Relaxed surfaces of RuZn3 (I4/mmm)

Miller indices refer to the conventional cell with roughly a = 3.7 Å, c = 8.1 Å. A slab's termination, or an adsorbate's site, needn't be the most stable one. Unless it was free, the lattice is the bulk crystal's, which may come from another functional.

A (112) slab (4 Ru and 12 Zn atoms), relaxed in RPBE:
16
Lattice="4.9147 0 0 0 5.2807 0 0 0 21.1009" pbc="T T F"
Zn 1.537 0 7.082
Zn 3.933 1.379 7.188
Zn 3.933 3.902 7.188
Ru 1.476 2.64 7.401
Ru 4.909 0 9.349
Zn 2.459 1.314 9.447
Zn 2.459 3.966 9.447
Zn 4.91 2.64 9.518
Zn 3.5 0 11.583
Zn 1.037 1.326 11.653
Zn 1.037 3.955 11.653
Ru 3.502 2.64 11.752
Ru 2.02 0 13.7
Zn 4.478 1.262 13.913
Zn 4.478 4.019 13.913
Zn 1.959 2.64 14.018

A (112) slab with H added as an adsorbate (1 H, 4 Ru and 12 Zn atoms), relaxed in RPBE with the first 8 atoms held:
17
Lattice="4.9147 0 0 0 5.2807 0 0 0 21.1009" pbc="T T F"
Zn 1.537 0 5.832
Zn 3.933 1.379 5.938
Zn 3.933 3.902 5.938
Ru 1.476 2.64 6.151
Ru 4.909 0 8.099
Zn 2.459 1.314 8.197
Zn 2.459 3.966 8.197
Zn 4.91 2.64 8.268
Zn 3.516 0 10.319
Zn 1.017 1.335 10.416
Zn 1.017 3.945 10.416
Ru 3.471 2.64 10.495
Ru 2.094 0 12.483
Zn 4.504 1.255 12.699
Zn 4.504 4.026 12.699
Zn 2.017 2.64 12.843
H 2.245 0 14.107

A (112) slab with H added as an adsorbate (1 H, 4 Ru and 12 Zn atoms), relaxed in RPBE with the first 8 atoms held:
17
Lattice="4.9147 0 0 0 5.2807 0 0 0 21.1009" pbc="T T F"
Zn 1.537 0 5.832
Zn 3.933 1.379 5.938
Zn 3.933 3.902 5.938
Ru 1.476 2.64 6.151
Ru 4.909 0 8.099
Zn 2.459 1.314 8.197
Zn 2.459 3.966 8.197
Zn 4.91 2.64 8.268
Zn 3.523 5.254 10.311
Zn 1.057 1.288 10.41
Zn 1.016 3.901 10.393
Ru 3.472 2.624 10.501
Ru 2.114 5.189 12.476
Zn 4.488 1.162 12.593
Zn 4.547 3.924 12.728
Zn 2.023 2.577 12.814
H 2.045 0.847 13.858

A (112) slab with S added as an adsorbate (4 Ru, 1 S and 12 Zn atoms), relaxed in RPBE with the first 8 atoms held:
17
Lattice="4.9147 0 0 0 5.2807 0 0 0 21.1009" pbc="T T F"
Zn 1.537 0 5.832
Zn 3.933 1.379 5.938
Zn 3.933 3.902 5.938
Ru 1.476 2.64 6.151
Ru 4.909 0 8.099
Zn 2.459 1.314 8.197
Zn 2.459 3.966 8.197
Zn 4.91 2.64 8.268
Zn 3.505 0.013 10.316
Zn 1.057 1.28 10.421
Zn 1.056 3.896 10.391
Ru 3.503 2.666 10.499
Ru 2.078 5.07 12.51
Zn 4.293 1.268 12.58
Zn 4.471 3.94 12.614
Zn 1.985 2.591 12.852
S 1.032 0.918 14.216

A (112) slab with S added as an adsorbate (4 Ru, 1 S and 12 Zn atoms), relaxed in RPBE with the first 8 atoms held:
17
Lattice="4.9147 0 0 0 5.2807 0 0 0 21.1009" pbc="T T F"
Zn 1.537 0 5.832
Zn 3.933 1.379 5.938
Zn 3.933 3.902 5.938
Ru 1.476 2.64 6.151
Ru 4.909 0 8.099
Zn 2.459 1.314 8.197
Zn 2.459 3.966 8.197
Zn 4.91 2.64 8.268
Zn 3.514 0 10.325
Zn 1.019 1.31 10.402
Zn 1.019 3.971 10.402
Ru 3.514 2.64 10.533
Ru 1.996 0 12.478
Zn 1.926 2.64 12.633
Zn 4.308 1.331 12.686
Zn 4.308 3.949 12.686
S 0.448 0 14.266
